Relaxed structures: Pnma Nb2C(201) on Fm-3m Cu(110)

2 cells of Nb2C(201) on 10 of Cu(110), with [010] along [1-1-1]; the film is strained by +3.0% and −4.2% in the plane and +0.7% along its normal. The learned potential PET-MAD placed the film on the substrate, for up to three pairs of terminations. DFT then relaxed up to 6 Å on each side of the interface, with the rest of the substrate held and the rest of the film rigid, and the same atoms of each slab alone.

The interface (32 C, 100 Cu and 64 Nb atoms), relaxed in r2SCAN+rVV10:
196
Lattice="5.0479 3.5694 0 -10.0957 10.7081 0 0 0 40.32" pbc="T T F"
Cu -1.258 1.783 7.124
Cu 1.266 1.783 7.124
Cu -3.782 5.352 7.124
Cu -1.258 5.352 7.124
Cu 1.265 5.352 7.124
Cu -6.306 8.921 7.124
Cu -3.782 8.921 7.124
Cu -1.258 8.921 7.124
Cu -6.306 12.491 7.124
Cu -3.782 12.491 7.124
Cu -2.52 3.568 8.259
Cu 0.004 3.568 8.259
Cu 2.528 3.568 8.259
Cu -5.044 7.137 8.259
Cu -2.52 7.137 8.259
Cu 0.004 7.137 8.259
Cu -10.092 10.706 8.259
Cu -7.568 10.706 8.259
Cu -5.044 10.706 8.259
Cu -2.52 10.706 8.259
Cu -1.257 1.785 9.556
Cu 1.267 1.785 9.556
Cu -3.781 5.354 9.556
Cu -1.257 5.354 9.556
Cu 1.267 5.354 9.556
Cu -6.305 8.924 9.556
Cu -3.781 8.924 9.556
Cu -1.257 8.924 9.556
Cu -6.305 12.493 9.556
Cu -3.781 12.493 9.556
Cu 0.001 0 10.791
Cu -2.523 3.569 10.791
Cu 0.001 3.569 10.791
Cu 2.525 3.569 10.791
Cu -5.046 7.139 10.791
Cu -2.523 7.139 10.791
Cu 0.001 7.139 10.791
Cu -7.57 10.708 10.791
Cu -5.046 10.708 10.791
Cu -2.523 10.708 10.791
Cu -1.262 1.785 12.03
Cu 1.262 1.785 12.03
Cu -3.786 5.354 12.03
Cu -1.262 5.354 12.03
Cu 1.262 5.354 12.03
Cu -6.31 8.924 12.03
Cu -3.786 8.924 12.03
Cu -1.262 8.924 12.03
Cu -6.31 12.493 12.03
Cu -3.786 12.493 12.03
Cu -2.53 7.133 13.235
Cu -2.513 3.545 13.288
Cu 0.015 3.569 13.309
Cu 2.543 3.593 13.325
Cu 0.005 7.108 13.275
Cu -5.055 7.16 13.285
Cu -10.082 10.714 13.308
Cu -7.584 10.701 13.313
Cu -5.065 10.725 13.283
Cu -2.524 10.725 13.307
Cu -3.802 5.335 14.482
Cu -1.257 5.319 14.533
Cu -1.25 8.911 14.478
Cu -3.798 8.96 14.5
Cu -1.22 1.815 14.64
Cu 1.271 1.832 14.588
Cu 1.314 5.344 14.568
Cu -6.341 8.917 14.586
Cu -6.34 12.525 14.551
Cu -3.782 12.452 14.634
Cu -2.52 7.144 15.633
Cu -5.168 10.717 15.739
Cu -2.496 3.581 15.787
Cu 0.022 7.03 15.751
Cu -5.059 7.16 15.77
Cu -7.622 10.745 15.805
Cu -5.07 14.241 15.772
Cu 0.078 3.656 15.862
Cu 2.545 3.66 15.949
Cu -2.465 10.649 15.855
Cu -3.75 5.344 16.883
Cu -1.031 8.774 16.887
Cu -3.998 9.008 16.933
Cu 1.057 1.708 17.076
Cu -6.31 12.51 17.067
Cu -1.251 5.311 17.155
Cu 1.27 5.59 17.232
Cu -6.529 9.058 17.244
Cu -3.905 11.441 17.61
Cu -1.251 2.81 17.724
Cu -8.814 10.18 17.827
Cu -2.597 7.29 17.955
Cu 4.042 4.08 18.07
Cu 1.617 3.514 18.336
Cu -5.004 7.239 18.28
Cu -2.305 9.786 18.407
Cu -0.382 7.019 18.834
Cu -7.108 11.238 18.969
Cu -3.055 5.181 19.073
Cu -5.178 12.677 19.269
Nb -0.492 4.183 19.791
Nb 2.05 5.919 19.793
Nb -7.167 8.442 19.878
Nb -4.64 10.116 19.861
C -1.645 5.889 20.241
C 0.878 7.629 20.25
C -5.058 8.024 20.199
Nb 0.575 1.508 20.321
C -2.531 9.847 20.312
Nb 3.084 3.321 20.466
Nb -2.944 7.718 20.537
Nb -5.47 5.921 20.556
Nb -6.974 11.075 21.578
Nb -2.861 4.827 21.726
Nb -0.343 6.628 21.692
Nb -4.451 12.847 21.682
C 1.981 2.221 21.904
C 4.546 4.025 21.906
C -7.413 8.914 21.974
C -4.898 10.68 21.969
Nb -1.639 2.276 22.33
Nb 0.87 4.066 22.341
Nb -5.359 8.564 22.355
Nb -2.834 10.359 22.364
Nb 0.913 1.186 23.448
Nb 3.431 2.968 23.465
Nb -2.87 7.388 23.511
Nb -0.348 9.173 23.513
C -0.227 2.99 23.878
C 2.299 4.78 23.876
C -3.323 5.273 23.881
C -0.797 7.059 23.872
Nb -7.755 9.403 24.132
Nb -5.235 11.182 24.137
Nb -1.256 4.93 24.258
Nb 1.265 6.711 24.256
Nb -5.278 8.206 25.278
Nb -2.754 9.991 25.278
Nb -1.359 1.942 25.394
Nb 1.165 3.727 25.394
C -5.73 6.079 25.65
C -3.206 7.864 25.65
C -6.356 10.115 25.657
C -3.832 11.9 25.657
Nb -3.657 5.749 26.009
Nb -1.133 7.534 26.009
Nb -7.513 11.94 26.041
Nb -4.99 13.725 26.041
Nb -1.222 4.524 27.215
Nb 1.302 6.308 27.215
Nb -7.46 9.05 27.18
Nb -4.937 10.834 27.18
C -1.67 2.416 27.573
C 0.854 4.201 27.573
C -8.619 10.876 27.567
C -6.095 12.661 27.567
Nb -6.042 6.552 27.829
Nb -3.518 8.337 27.829
Nb 0.402 2.074 27.945
Nb 2.926 3.858 27.945
Nb -3.585 5.367 28.962
Nb -1.061 7.152 28.962
Nb -7.222 11.597 29.102
Nb -4.699 13.382 29.102
C -1.508 5.013 29.321
C 1.016 6.797 29.321
C -4.66 7.279 29.342
C -2.136 9.063 29.342
Nb -1.965 2.898 29.718
Nb 0.559 4.683 29.718
Nb -5.846 9.083 29.776
Nb -3.322 10.868 29.776
Nb 0.457 1.685 30.887
Nb 2.981 3.47 30.887
Nb -5.753 6.188 30.878
Nb -3.229 7.972 30.878
C -7.564 12.061 31.248
C -5.04 13.846 31.248
C -6.933 7.988 31.29
C -4.409 9.773 31.29
Nb -1.864 5.472 31.469
Nb 0.66 7.257 31.469
Nb -8.001 9.922 31.677
Nb -5.477 11.706 31.677
Nb -1.971 2.566 32.685
Nb 0.553 4.35 32.685
Nb -5.494 8.645 32.723
Nb -2.97 10.43 32.723
C -3.05 4.458 32.908
C -0.526 6.242 32.908
C 0.106 2.259 33.075
C 2.63 4.043 33.075
Nb -4.125 6.169 33.218
Nb -1.601 7.953 33.218
Nb 2.216 1.92 33.266
Nb 4.739 3.705 33.266

The strained slab of Pnma Nb2C(201) alone (32 C and 64 Nb atoms), relaxed in r2SCAN+rVV10:
96
Lattice="5.0479 3.5694 0 -10.0957 10.7081 0 0 0 26.88" pbc="T T F"
Nb -0.7 4.128 6.77
Nb 1.823 5.913 6.77
Nb -7.083 8.383 6.786
Nb -4.559 10.168 6.786
C -4.974 8.045 6.987
C -2.45 9.83 6.987
C -1.78 5.824 7.114
C 0.744 7.609 7.114
Nb 0.657 1.607 7.285
Nb 3.181 3.391 7.285
Nb -5.409 5.935 7.402
Nb -2.885 7.72 7.402
Nb -6.95 11.057 8.361
Nb -4.426 12.842 8.361
Nb -2.973 4.797 8.54
Nb -0.449 6.582 8.54
C -0.443 0.486 8.717
C 2.081 2.271 8.717
C -7.395 8.911 8.811
C -4.872 10.695 8.811
Nb -1.606 2.296 9.162
Nb 0.918 4.081 9.162
Nb -5.316 8.563 9.179
Nb -2.792 10.348 9.179
Nb 0.979 1.197 10.264
Nb 3.504 2.981 10.264
Nb -2.871 7.379 10.342
Nb -0.347 9.163 10.342
C -0.186 3 10.702
C 2.338 4.785 10.702
C -3.32 5.258 10.717
C -0.796 7.042 10.717
Nb -7.728 9.396 10.945
Nb -5.204 11.181 10.945
Nb -1.256 4.915 11.089
Nb 1.268 6.7 11.089
Nb -5.255 8.209 12.105
Nb -2.731 9.994 12.105
Nb -1.336 1.945 12.22
Nb 1.188 3.73 12.22
C -5.707 6.082 12.476
C -3.183 7.867 12.476
C -6.333 10.118 12.484
C -3.809 11.903 12.484
Nb -3.634 5.752 12.836
Nb -1.11 7.537 12.836
Nb -7.49 11.944 12.868
Nb -4.967 13.728 12.868
Nb -1.199 4.527 14.042
Nb 1.325 6.311 14.042
Nb -7.437 9.053 14.007
Nb -4.913 10.838 14.007
C -1.647 2.419 14.4
C 0.877 4.204 14.4
C -8.596 10.879 14.393
C -6.072 12.664 14.393
Nb -6.019 6.555 14.656
Nb -3.495 8.34 14.656
Nb 0.425 2.077 14.772
Nb 2.949 3.861 14.772
Nb -3.562 5.37 15.789
Nb -1.038 7.155 15.789
Nb -7.199 11.6 15.928
Nb -4.675 13.385 15.928
C -1.485 5.016 16.148
C 1.039 6.8 16.148
C -4.637 7.282 16.169
C -2.113 9.066 16.169
Nb -1.942 2.901 16.544
Nb 0.582 4.686 16.544
Nb -5.822 9.086 16.603
Nb -3.298 10.871 16.603
Nb 0.48 1.688 17.714
Nb 3.004 3.473 17.714
Nb -5.73 6.191 17.705
Nb -3.206 7.975 17.705
C -6.91 7.992 18.116
C -4.386 9.776 18.116
C -7.541 12.064 18.075
C -5.017 13.849 18.075
Nb -1.841 5.475 18.296
Nb 0.683 7.26 18.296
Nb -7.978 9.925 18.503
Nb -5.453 11.709 18.503
Nb -1.948 2.569 19.512
Nb 0.576 4.353 19.512
Nb -5.471 8.648 19.549
Nb -2.947 10.433 19.549
C -3.027 4.461 19.734
C -0.503 6.246 19.734
C 0.129 2.262 19.901
C 2.653 4.046 19.901
Nb -4.101 6.172 20.044
Nb -1.578 7.957 20.044
Nb 2.239 1.923 20.092
Nb 4.763 3.708 20.092

The interface (32 C, 100 Cu and 64 Nb atoms), relaxed in r2SCAN+rVV10:
196
Lattice="5.0479 3.5694 0 -10.0957 10.7081 0 0 0 40.32" pbc="T T F"
Cu -1.258 1.783 7.138
Cu 1.266 1.783 7.138
Cu -3.782 5.352 7.138
Cu -1.258 5.352 7.138
Cu 1.265 5.352 7.138
Cu -6.306 8.921 7.138
Cu -3.782 8.921 7.138
Cu -1.258 8.921 7.138
Cu -6.306 12.491 7.138
Cu -3.782 12.491 7.138
Cu -2.52 3.568 8.273
Cu 0.004 3.568 8.273
Cu 2.528 3.568 8.273
Cu -5.044 7.137 8.273
Cu -2.52 7.137 8.273
Cu 0.004 7.137 8.273
Cu -10.092 10.706 8.273
Cu -7.568 10.706 8.273
Cu -5.044 10.706 8.273
Cu -2.52 10.706 8.273
Cu -1.257 1.785 9.57
Cu 1.267 1.785 9.57
Cu -3.781 5.354 9.57
Cu -1.257 5.354 9.57
Cu 1.267 5.354 9.57
Cu -6.305 8.924 9.57
Cu -3.781 8.924 9.57
Cu -1.257 8.924 9.57
Cu -6.305 12.493 9.57
Cu -3.781 12.493 9.57
Cu 0.001 0 10.805
Cu -2.523 3.569 10.805
Cu 0.001 3.569 10.805
Cu 2.525 3.569 10.805
Cu -5.046 7.139 10.805
Cu -2.523 7.139 10.805
Cu 0.001 7.139 10.805
Cu -7.57 10.708 10.805
Cu -5.046 10.708 10.805
Cu -2.523 10.708 10.805
Cu -1.262 1.785 12.044
Cu 1.262 1.785 12.044
Cu -3.786 5.354 12.044
Cu -1.262 5.354 12.044
Cu 1.262 5.354 12.044
Cu -6.31 8.924 12.044
Cu -3.786 8.924 12.044
Cu -1.262 8.924 12.044
Cu -6.31 12.493 12.044
Cu -3.786 12.493 12.044
Cu 0.008 0.015 13.318
Cu -2.543 3.541 13.283
Cu 0.001 3.554 13.308
Cu 2.535 3.594 13.335
Cu -2.532 7.126 13.254
Cu -0.013 7.098 13.325
Cu -5.059 7.159 13.309
Cu -7.57 10.71 13.297
Cu -5.04 10.734 13.323
Cu -2.519 10.721 13.287
Cu 1.285 1.814 14.548
Cu -3.849 5.343 14.504
Cu -1.289 5.282 14.543
Cu -1.251 8.882 14.531
Cu -1.271 1.814 14.629
Cu 1.235 5.317 14.586
Cu -3.783 8.938 14.552
Cu -6.296 8.96 14.578
Cu -6.299 12.521 14.557
Cu -3.75 12.509 14.623
Cu -2.691 3.58 15.727
Cu -2.563 7.085 15.657
Cu -2.441 10.687 15.715
Cu 0.02 3.546 15.841
Cu -5.074 7.189 15.823
Cu -5.017 10.743 15.832
Cu -7.495 10.779 15.77
Cu -5.058 14.252 15.778
Cu 2.556 3.64 15.921
Cu -0.107 7.004 15.896
Cu -3.949 5.324 16.936
Cu 1.097 1.656 16.981
Cu -1.27 8.869 16.985
Cu -1.37 5.127 17.084
Cu -3.839 8.949 17.062
Cu -6.198 12.539 17.095
Cu 1.124 5.296 17.215
Cu -6.332 9.063 17.215
Cu -1.539 2.458 17.394
Cu -8.595 10.058 17.721
Cu -3.484 11.238 17.694
Cu -2.636 7.087 17.993
Cu 4.424 4.023 18.242
Cu 2.121 3.21 18.256
Cu -5.054 7.183 18.419
Cu -0.38 6.67 18.786
Cu -2.932 4.724 18.944
Cu -6.832 11.102 18.924
Cu -2.224 9.413 18.997
Cu -4.818 12.445 19.224
Nb -0.475 3.646 19.607
Nb 2.042 5.461 19.752
Nb -7.027 8.373 19.777
Nb -4.593 9.849 19.777
C -0.94 1.477 20.034
C 1.536 3.253 20.127
C -1.524 5.477 20.152
C 0.959 7.275 20.171
Nb 1.089 1.134 20.348
Nb -2.771 7.251 20.527
Nb -0.179 9.048 20.501
Nb 3.56 2.97 20.578
Nb -0.192 6.207 21.627
Nb -2.683 4.41 21.651
Nb -6.645 10.666 21.665
Nb -4.112 12.434 21.72
C -3.896 6.224 22.012
C -1.361 8.018 21.974
C -7.093 8.511 21.988
C -4.569 10.297 21.959
Nb -2.494 9.943 22.246
Nb -1.334 1.975 22.261
Nb 1.17 3.766 22.266
Nb -5.022 8.166 22.307
Nb 1.103 0.786 23.37
Nb 3.623 2.574 23.433
Nb -2.526 7.001 23.519
Nb -0.017 8.785 23.521
C 0.041 2.691 23.789
C 2.562 4.487 23.786
C -6.929 11.13 23.801
C -4.401 12.915 23.812
Nb -7.371 8.994 24.126
Nb -4.849 10.767 24.123
Nb -1.109 4.504 24.186
Nb 1.408 6.298 24.184
Nb -1.08 1.609 25.306
Nb 1.444 3.394 25.306
Nb -4.938 7.791 25.341
Nb -2.413 9.576 25.341
C -2.239 3.436 25.693
C 0.285 5.221 25.693
C -2.861 7.469 25.7
C -0.337 9.254 25.7
Nb -7.233 11.605 25.955
Nb -4.709 13.389 25.955
Nb -3.313 5.342 26.072
Nb -0.789 7.126 26.072
Nb -7.285 8.656 27.107
Nb -4.761 10.441 27.107
Nb -0.843 4.177 27.222
Nb 1.681 5.962 27.222
C -5.213 8.314 27.478
C -2.69 10.098 27.478
C -8.363 10.565 27.485
C -5.839 12.35 27.485
Nb -5.664 6.199 27.838
Nb -3.14 7.984 27.838
Nb 0.575 1.682 27.87
Nb 3.099 3.467 27.87
Nb -6.947 11.267 28.987
Nb -4.423 13.052 28.987
Nb -3.253 4.949 29.064
Nb -0.729 6.733 29.064
C -0.531 0.595 29.358
C 1.993 2.379 29.358
C -1.173 4.619 29.431
C 1.351 6.404 29.431
Nb -5.546 8.745 29.638
Nb -3.022 10.53 29.638
Nb -1.616 2.478 29.791
Nb 0.907 4.263 29.791
Nb -3.082 7.598 30.85
Nb -0.558 9.383 30.85
Nb 0.876 1.311 30.881
Nb 3.4 3.096 30.881
C -3.523 5.419 31.146
C -0.999 7.204 31.146
C -6.689 7.724 31.187
C -4.165 9.509 31.187
Nb -7.874 9.54 31.477
Nb -5.35 11.324 31.477
Nb -1.464 5.077 31.567
Nb 1.06 6.862 31.567
Nb -5.32 8.509 32.631
Nb -2.796 10.294 32.631
Nb -1.513 2.058 32.668
Nb 1.011 3.842 32.668
C -6.528 10.235 32.932
C -4.004 12.019 32.932
Nb -4.091 5.873 33.145
Nb -1.567 7.657 33.145
C 0.51 1.791 33.151
C 3.034 3.576 33.151
Nb -7.489 12.115 33.266
Nb -4.965 13.9 33.266

The strained slab of Pnma Nb2C(201) alone (32 C and 64 Nb atoms), relaxed in r2SCAN+rVV10:
96
Lattice="5.0479 3.5694 0 -10.0957 10.7081 0 0 0 26.88" pbc="T T F"
Nb -0.514 3.669 6.698
Nb 2.01 5.454 6.698
C -0.944 1.502 6.838
C 1.58 3.287 6.838
Nb -6.531 8.184 6.848
Nb -4.007 9.969 6.848
C -1.531 5.515 7.05
C 0.993 7.299 7.05
Nb 1.093 1.235 7.356
Nb 3.617 3.019 7.356
Nb -2.749 7.247 7.376
Nb -0.225 9.031 7.376
Nb -2.721 4.435 8.48
Nb -0.197 6.22 8.48
Nb -6.548 10.638 8.464
Nb -4.024 12.423 8.464
C -3.897 6.238 8.84
C -1.373 8.022 8.84
C -7.024 8.53 8.885
C -4.5 10.314 8.885
Nb -1.343 1.982 9.11
Nb 1.181 3.767 9.11
Nb -4.961 8.157 9.223
Nb -2.437 9.942 9.223
Nb -8.976 11.495 10.2
Nb -6.452 13.28 10.2
Nb -2.506 6.985 10.378
Nb 0.018 8.77 10.378
C 0.052 2.694 10.64
C 2.576 4.479 10.64
C -6.904 11.141 10.606
C -4.381 12.925 10.606
Nb -1.101 4.502 11.04
Nb 1.423 6.287 11.04
Nb -7.353 9.015 10.974
Nb -4.829 10.799 10.974
Nb -1.065 1.602 12.158
Nb 1.459 3.387 12.158
Nb -4.922 7.784 12.193
Nb -2.398 9.569 12.193
C -2.223 3.429 12.544
C 0.301 5.214 12.544
C -2.846 7.462 12.551
C -0.322 9.246 12.551
Nb -7.218 11.598 12.807
Nb -4.694 13.382 12.807
Nb -3.298 5.335 12.923
Nb -0.774 7.119 12.923
Nb -7.27 8.649 13.958
Nb -4.746 10.434 13.958
Nb -0.828 4.17 14.073
Nb 1.696 5.954 14.073
C -5.198 8.306 14.329
C -2.674 10.091 14.329
C -8.348 10.558 14.337
C -5.824 12.343 14.337
Nb 0.59 1.675 14.721
Nb 3.114 3.46 14.721
Nb -5.649 6.192 14.689
Nb -3.125 7.976 14.689
Nb -6.931 11.26 15.838
Nb -4.407 13.045 15.838
Nb -3.238 4.941 15.915
Nb -0.714 6.726 15.915
C -0.516 0.588 16.209
C 2.008 2.372 16.209
C -1.158 4.612 16.282
C 1.366 6.397 16.282
Nb -5.531 8.738 16.489
Nb -3.007 10.522 16.489
Nb -1.601 2.471 16.643
Nb 0.923 4.255 16.643
Nb 0.891 1.304 17.732
Nb 3.415 3.089 17.732
Nb -3.067 7.591 17.701
Nb -0.543 9.375 17.701
C -3.508 5.412 17.997
C -0.984 7.197 17.997
C -6.674 7.717 18.038
C -4.15 9.502 18.038
Nb -7.859 9.533 18.329
Nb -5.335 11.317 18.329
Nb -1.449 5.07 18.419
Nb 1.075 6.854 18.419
Nb -1.498 2.05 19.519
Nb 1.026 3.835 19.519
Nb -5.304 8.502 19.482
Nb -2.781 10.287 19.482
C -6.513 10.228 19.783
C -3.989 12.012 19.783
C 0.525 1.784 20.002
C 3.049 3.569 20.002
Nb -4.076 5.866 19.996
Nb -1.552 7.65 19.996
Nb -7.474 12.108 20.117
Nb -4.95 13.893 20.117
